Relaxed structures from a DFT study of a proton bound to O at the 180° domain wall on (110) in polar orthorhombic (Pca21) HfO2

They can include metastable forms and reference structures, such as a clean host or a free molecule. Learned potentials proposed many of the starting structures, and made any amorphous part.

The defect with the wall at one place (HHf72O144, charge +1), relaxed in r2SCAN+rVV10:
217
Lattice="10.0866 0 0 5.0433 7.2485 0 -0.0003 -2.2164 32.4521" pbc="T T T"
O 2.249 2.006 0.06
O 7.293 2.006 0.06
Hf 7.681 3.919 0.713
Hf 12.724 3.919 0.713
Hf 2.433 0.14 0.833
Hf 7.476 0.14 0.833
O 4.593 2.913 1.026
O 9.637 2.913 1.026
O 6.325 5.59 1.014
O 11.369 5.59 1.014
O 8.842 5.639 1.109
O 13.886 5.639 1.109
O 3.765 0.583 2.436
O 8.808 0.582 2.435
O 7.006 3.278 2.517
O 12.049 3.278 2.517
O 1.247 0.604 2.618
O 6.291 0.604 2.618
Hf 5.052 6.066 2.736
Hf 10.095 6.067 2.736
Hf 5.078 2.306 2.888
Hf 10.121 2.306 2.888
O 4.441 4.241 3.413
O 9.484 4.241 3.413
O 6.936 5.737 3.765
O 11.979 5.736 3.765
Hf 2.548 0.451 4.299
Hf 7.591 0.451 4.299
Hf 7.606 3.946 4.429
Hf 12.649 3.946 4.429
O 3.814 2.112 4.616
O 8.857 2.112 4.615
O 9.429 6.655 4.642
O 14.473 6.655 4.641
O 6.336 2.234 4.698
O 11.38 2.234 4.697
O 1.87 -0.124 6.126
O 6.913 -0.124 6.125
O 3.813 4.301 6.103
O 8.856 4.301 6.103
O 6.334 4.408 6.204
O 11.377 4.408 6.204
Hf 5.072 2.584 6.351
Hf 10.115 2.583 6.351
Hf 5.072 6.083 6.474
Hf 10.116 6.083 6.474
O 4.397 0.777 7.002
O 9.44 0.776 7.001
O 6.912 2.276 7.418
O 11.955 2.276 7.418
Hf 7.594 4.224 7.917
Hf 12.637 4.224 7.917
Hf 2.554 0.476 8.041
Hf 7.597 0.476 8.041
O 8.858 5.896 8.206
O 13.902 5.895 8.206
O 4.385 3.172 8.281
O 9.428 3.172 8.28
O 6.335 6.011 8.31
O 11.378 6.013 8.31
O 3.807 0.819 9.723
O 8.85 0.818 9.723
O 1.287 0.935 9.822
O 6.33 0.937 9.824
O 6.911 3.658 9.753
O 11.956 3.66 9.753
Hf 5.074 6.358 9.96
Hf 10.117 6.358 9.962
Hf 5.074 2.612 10.095
Hf 10.118 2.61 10.093
O 4.398 4.561 10.623
O 9.439 4.56 10.619
O 6.912 6.059 11.039
O 11.958 6.058 11.034
Hf 2.553 0.753 11.528
Hf 7.594 0.753 11.528
Hf 7.598 4.252 11.657
Hf 12.643 4.251 11.659
O 3.821 2.424 11.831
O 8.863 2.421 11.826
O 4.388 -0.293 11.906
O 9.431 -0.294 11.904
O 6.34 2.533 11.938
O 11.387 2.53 11.929
O 8.858 4.591 13.333
O 13.903 4.594 13.348
O 1.874 0.18 13.384
O 6.914 0.172 13.38
O 6.337 4.719 13.422
O 11.379 4.716 13.412
Hf 5.088 2.896 13.584
Hf 10.133 2.887 13.576
Hf 5.075 -0.876 13.706
Hf 10.122 -0.867 13.701
O 4.435 1.105 14.281
O 9.469 1.096 14.276
O 6.959 2.591 14.626
O 12.022 2.597 14.619
Hf 7.608 4.524 15.136
Hf 12.643 4.529 15.138
Hf 2.553 0.769 15.258
Hf 7.57 0.76 15.252
O 3.783 -1.024 15.404
O 8.827 -1.019 15.413
O 9.543 3.56 15.508
O 1.263 -0.988 15.591
O 6.298 -1.011 15.59
O 4.504 3.581 15.559
O 6.326 1.161 16.912
O 11.371 1.202 16.904
O 3.811 1.222 17.021
O 8.839 1.258 16.999
O 7.149 3.896 17.002
O 12.169 3.919 17.01
Hf 10.019 -0.445 17.118
Hf 4.961 -0.576 17.186
Hf 5.19 2.831 17.292
Hf 10.21 2.92 17.3
O 9.857 4.817 17.992
O 4.904 4.866 18.01
O 7.989 -0.86 18.111
O 2.927 -0.847 18.108
Hf 2.52 1.069 18.753
Hf 7.564 1.051 18.759
Hf 7.81 4.524 18.863
Hf 12.715 4.538 18.906
H 5.308 5.01 18.89
O 10.64 0.048 19.041
O 8.921 2.731 19.043
O 3.862 2.798 19.006
O 5.619 0.052 19.063
O 6.387 2.777 19.139
O 11.429 2.775 19.16
O 6.372 4.986 20.381
O 3.204 0.453 20.547
O 11.435 4.971 20.481
O 8.234 0.437 20.562
O 13.966 5.004 20.628
O 8.919 4.999 20.668
Hf 5.121 3.177 20.795
Hf 10.165 3.201 20.796
Hf 5.103 -0.547 20.933
Hf 10.14 -0.522 20.939
O 10.793 1.385 21.447
O 5.747 1.378 21.454
O 3.245 2.879 21.783
O 8.279 2.877 21.791
Hf 7.631 4.837 22.357
Hf 12.683 4.843 22.352
Hf 2.586 1.087 22.488
Hf 7.627 1.085 22.495
O 1.334 -0.743 22.627
O 6.377 -0.744 22.646
O 3.851 -0.616 22.73
O 8.899 -0.624 22.731
O 5.792 3.81 22.655
O 10.848 3.793 22.679
O 11.415 1.439 24.136
O 6.369 1.45 24.136
O 8.325 4.275 24.147
O 3.848 1.557 24.232
O 8.892 1.555 24.235
O 13.368 4.271 24.153
Hf 5.112 -0.275 24.407
Hf 10.156 -0.276 24.41
Hf 5.118 3.225 24.528
Hf 10.165 3.222 24.529
O 5.801 5.167 25.013
O 10.836 5.168 25.025
O 3.267 -0.578 25.438
O 8.31 -0.578 25.438
Hf 2.596 1.364 25.973
Hf 7.638 1.367 25.975
Hf 7.641 4.865 26.098
Hf 12.682 4.864 26.097
O 6.38 3.043 26.236
O 11.425 3.039 26.238
O 5.798 0.324 26.315
O 10.841 0.322 26.316
O 3.862 3.151 26.328
O 8.902 3.152 26.33
O 6.375 5.215 27.739
O 11.418 5.214 27.741
O 3.286 0.795 27.798
O 8.329 0.796 27.798
O 8.897 5.338 27.824
O 13.94 5.337 27.823
Hf 5.106 3.502 28.02
Hf 10.149 3.501 28.02
Hf 5.122 -0.252 28.149
Hf 10.164 -0.252 28.15
O 5.779 1.712 28.672
O 10.822 1.711 28.673
O 8.27 3.207 29.021
O 13.313 3.207 29.02
Hf 7.635 5.142 29.559
Hf 12.678 5.142 29.559
Hf 2.62 1.382 29.712
Hf 7.663 1.382 29.713
O 1.382 -0.403 29.821
O 6.425 -0.403 29.821
O 5.706 4.171 29.922
O 10.75 4.171 29.922
O 3.908 -0.381 30.004
O 8.951 -0.381 30.004
O 3.875 1.812 31.329
O 8.918 1.812 31.329
O 6.391 1.86 31.426
O 11.435 1.86 31.426
O 8.121 4.536 31.414
O 13.164 4.536 31.414
Hf 5.239 0.062 31.615
Hf 10.283 0.062 31.616
Hf 5.035 3.53 31.736
Hf 10.079 3.53 31.736
O 0.378 -1.805 32.377
O 5.422 -1.805 32.377

The defect with the wall at one place (HHf72O144, charge +1), relaxed in r2SCAN+rVV10:
217
Lattice="10.0866 0 0 5.0433 7.2485 0 -0.0003 -2.2164 32.4521" pbc="T T T"
O 2.248 2.006 0.06
O 7.291 2.005 0.06
Hf 7.679 3.918 0.713
Hf 12.722 3.918 0.713
Hf 2.432 0.14 0.833
Hf 7.475 0.14 0.833
O 4.593 2.914 1.026
O 9.636 2.914 1.026
O 6.324 5.59 1.014
O 11.367 5.59 1.015
O 8.84 5.638 1.11
O 13.884 5.638 1.11
O 3.765 0.582 2.436
O 8.809 0.581 2.436
O 7.006 3.277 2.518
O 12.05 3.277 2.518
O 1.248 0.603 2.619
O 6.291 0.603 2.619
Hf 5.052 6.065 2.736
Hf 10.095 6.066 2.736
Hf 5.079 2.305 2.888
Hf 10.122 2.305 2.888
O 4.443 4.24 3.414
O 9.486 4.24 3.414
O 6.937 5.735 3.765
O 11.98 5.735 3.765
Hf 2.55 0.45 4.299
Hf 7.593 0.45 4.299
Hf 7.608 3.945 4.429
Hf 12.651 3.945 4.429
O 3.816 2.11 4.616
O 8.859 2.11 4.616
O 9.431 6.654 4.642
O 14.474 6.654 4.642
O 6.339 2.233 4.698
O 11.382 2.232 4.698
O 1.873 -0.126 6.126
O 6.917 -0.126 6.126
O 3.816 4.298 6.104
O 8.859 4.298 6.104
O 6.338 4.406 6.204
O 11.381 4.406 6.204
Hf 5.075 2.582 6.351
Hf 10.118 2.581 6.351
Hf 5.076 6.08 6.473
Hf 10.12 6.081 6.473
O 4.401 0.775 7.001
O 9.444 0.774 7.001
O 6.916 2.273 7.419
O 11.96 2.274 7.419
Hf 7.598 4.221 7.917
Hf 12.641 4.222 7.917
Hf 2.559 0.473 8.04
Hf 7.602 0.474 8.042
O 8.864 5.893 8.205
O 13.907 5.892 8.206
O 4.391 3.171 8.282
O 9.434 3.17 8.28
O 6.341 6.008 8.309
O 11.384 6.01 8.31
O 3.816 0.818 9.719
O 8.859 0.815 9.72
O 1.294 0.931 9.822
O 6.337 0.933 9.827
O 6.918 3.653 9.755
O 11.963 3.657 9.755
Hf 5.079 6.354 9.959
Hf 10.122 6.354 9.96
Hf 5.081 2.609 10.094
Hf 10.125 2.607 10.091
O 4.401 4.557 10.626
O 9.442 4.555 10.62
O 6.915 6.05 11.04
O 11.959 6.05 11.04
Hf 7.602 0.749 11.528
Hf 2.561 0.751 11.525
Hf 7.606 4.251 11.659
Hf 12.649 4.25 11.661
O 3.826 2.424 11.831
O 8.869 2.418 11.825
O 4.395 -0.302 11.899
O 9.44 -0.302 11.899
O 6.345 2.537 11.945
O 11.39 2.535 11.933
O 8.86 4.585 13.34
O 1.884 0.186 13.363
O 6.935 0.174 13.371
O 13.903 4.598 13.361
O 11.383 4.703 13.441
O 6.342 4.707 13.454
Hf 5.085 2.895 13.584
Hf 10.128 2.881 13.575
Hf 5.088 -0.875 13.702
Hf 10.132 -0.865 13.703
O 4.427 1.089 14.243
O 9.456 1.077 14.25
O 6.916 2.577 14.67
O 11.981 2.586 14.652
Hf 7.609 4.521 15.162
Hf 12.64 4.522 15.162
Hf 2.593 0.782 15.253
Hf 7.603 0.768 15.263
O 8.883 6.188 15.436
O 8.887 -1.056 15.487
O 6.357 -0.953 15.544
O 1.328 -0.929 15.533
O 9.453 3.489 15.518
O 4.399 3.5 15.572
O 3.834 1.094 16.946
O 8.865 1.163 16.94
O 6.357 1.203 17.041
O 11.399 1.262 17.021
O 6.922 3.933 17.006
O 11.967 3.956 17.018
Hf 10.175 -0.457 17.129
Hf 5.099 -0.613 17.204
Hf 5.113 2.81 17.321
Hf 10.108 2.92 17.335
O 9.478 4.86 17.904
O 4.503 4.909 17.955
O 1.929 -0.886 18.215
O 6.971 -0.914 18.249
Hf 2.574 1.027 18.773
Hf 7.614 1.017 18.781
H 4.86 5.064 18.848
Hf 7.584 4.524 18.905
O 8.804 2.742 19.026
O 3.763 2.777 18.984
Hf 12.517 4.49 18.958
O 9.548 0.049 19.104
O 4.486 0.074 19.13
O 11.306 2.749 19.225
O 6.275 2.753 19.205
O 11.317 4.944 20.549
O 6.271 4.967 20.476
O 2.062 0.442 20.626
O 7.11 0.42 20.625
O 8.812 5.007 20.644
O 13.864 5.011 20.591
Hf 4.941 3.187 20.833
Hf 9.957 3.205 20.834
Hf 5.134 -0.574 20.954
Hf 10.185 -0.55 20.966
O 4.772 1.336 21.59
O 9.784 1.344 21.584
O 7.905 2.93 21.711
O 12.993 2.935 21.7
Hf 7.527 4.844 22.383
Hf 12.586 4.842 22.384
Hf 2.702 1.071 22.509
Hf 7.732 1.064 22.509
O 3.844 -0.725 22.671
O 8.89 -0.737 22.667
O 10.639 3.823 22.684
O 5.576 3.855 22.671
O 1.328 -0.678 22.758
O 6.373 -0.689 22.767
O 6.408 1.511 24.093
O 11.456 1.504 24.094
O 8.221 4.209 24.161
O 13.26 4.202 24.168
O 3.885 1.531 24.273
O 8.926 1.529 24.271
Hf 5.123 -0.262 24.413
Hf 10.166 -0.259 24.414
Hf 5.104 3.23 24.556
Hf 10.149 3.225 24.558
O 5.741 5.164 25.057
O 10.778 5.162 25.065
O 3.234 -0.586 25.41
O 8.278 -0.587 25.409
Hf 2.591 1.372 25.974
Hf 7.632 1.373 25.974
Hf 7.623 4.865 26.098
Hf 12.664 4.866 26.1
O 5.791 0.335 26.301
O 10.833 0.335 26.301
O 6.37 3.037 26.268
O 11.414 3.035 26.272
O 3.849 3.152 26.341
O 8.889 3.151 26.342
O 6.366 5.226 27.746
O 11.409 5.225 27.749
O 3.276 0.791 27.794
O 8.319 0.791 27.793
O 8.889 5.339 27.824
O 13.933 5.34 27.823
Hf 5.1 3.506 28.024
Hf 10.143 3.505 28.024
Hf 10.159 -0.25 28.15
Hf 5.116 -0.25 28.149
O 5.766 1.708 28.678
O 10.809 1.708 28.679
O 8.26 3.207 29.024
O 13.304 3.208 29.023
Hf 7.631 5.144 29.559
Hf 12.674 5.143 29.56
Hf 2.614 1.383 29.712
Hf 7.658 1.383 29.712
O 1.378 -0.403 29.824
O 6.421 -0.402 29.824
O 5.702 4.171 29.925
O 10.746 4.17 29.925
O 3.905 -0.38 30
O 8.949 -0.38 30
O 3.871 1.811 31.329
O 8.914 1.811 31.329
O 6.388 1.86 31.427
O 11.432 1.86 31.427
O 8.119 4.537 31.415
O 13.162 4.537 31.415
Hf 5.236 0.061 31.615
Hf 10.28 0.061 31.615
Hf 5.033 3.53 31.738
Hf 10.076 3.53 31.738
O 0.376 -1.804 32.378
O 5.42 -1.805 32.378
